SrMgZn (P4/nmm)

The starting structure is a guess, made by putting other elements into another crystal's structure, and relaxing or resizing it with learned potentials.

How was it computed?
Structure relaxed by r2SCAN in our DFT code. Relaxed separately: the hybrid HSE06 (our DFT code).

Computing times, on virtual CPUs of a shared AMD EPYC server
Method | k-points | One run
r2SCAN (our DFT code) | 8×8×5 | 56 s on 1 CPU
r2SCAN+SOC (our DFT code) | 8×8×5 | 93 s on 1 CPU
HISS (our DFT code) | 7×7×4 | 2 min on 4 CPUs
HSE06 (our DFT code) | 7×7×4 | 84 s on 4 CPUs
One run is the wall time to compute the 6-atom cell from scratch, at fixed geometry with those k-points, plus any analysis of its bands, orbitals and charges, which differs between methods.

The plasma energy is the unscreened one, from the bands' slopes on the Fermi surface, which was sampled on a fine grid of its own, and not on the k-mesh. It is not the plasmon's energy, which is shifted by transitions between bands. Among metals that have been measured, Drude fits to optical data mostly come within 10% of such values for simple and noble metals. They are up to about 40% lower for transition metals and their compounds, and lower still for strongly correlated ones. The mean over directions is a root mean square, and can be far from the value in any one direction: here the values in the basal plane and along c differ by a factor of up to 2.3. The resistivity is only the part that phonons cause in a perfect, ordered crystal, by the Boltzmann equation with harmonic phonons and no thermal expansion. In tests, half of 74 compounds measured 1.1 to 2 times r2SCAN's value, or 1.2 to 2.1 times PBEsol's, in part from their defects. A quarter measured more, carbides often several times as much, and a few about a third less than was computed. The mean over directions is the inverse of the mean conductivity, and is near a polycrystal's value. HSE06 tends to make a metal's bands too wide and its moments too large, so a GGA is often nearer to measurement.

Where are the atoms?
The crystal is tetragonal (P4/nmm). Its primitive cell in JSON:
{"lattice_angstrom": [[4.5886, 0.0, 0.0], [0.0, 4.5886, 0.0], [0.0, 0.0, 7.9987]], "species": ["Mg", "Mg", "Zn", "Zn", "Sr", "Sr"], "fractional": [[0.0, 0.0, 0.0], [0.5, 0.5, 0.0], [0.5, 0.0, 0.7836], [0.0, 0.5, 0.2164], [0.5, 0.0, 0.3435], [0.0, 0.5, 0.6565]]}

What does the calculation predict?
Formation energy (eV/atom): r2SCAN gives −0.174, HSE06 gives −0.157
Volume per atom (Å³): r2SCAN gives 28.07, HSE06 gives 28.95
Resistivity from phonons at 300 K (mean over directions), in μΩ cm: r2SCAN gives 15.6
Drude plasma energy (mean over directions), in eV: r2SCAN gives 5.01

It has no band gap in r2SCAN. It has none in HISS or HSE06 either. Local-orbital LDA in the program SIESTA disagrees on the volume per atom, giving 25.45 Å³.

What is known of its stability?
At 0 K, r2SCAN finds no imaginary vibration in a supercell of 108 atoms.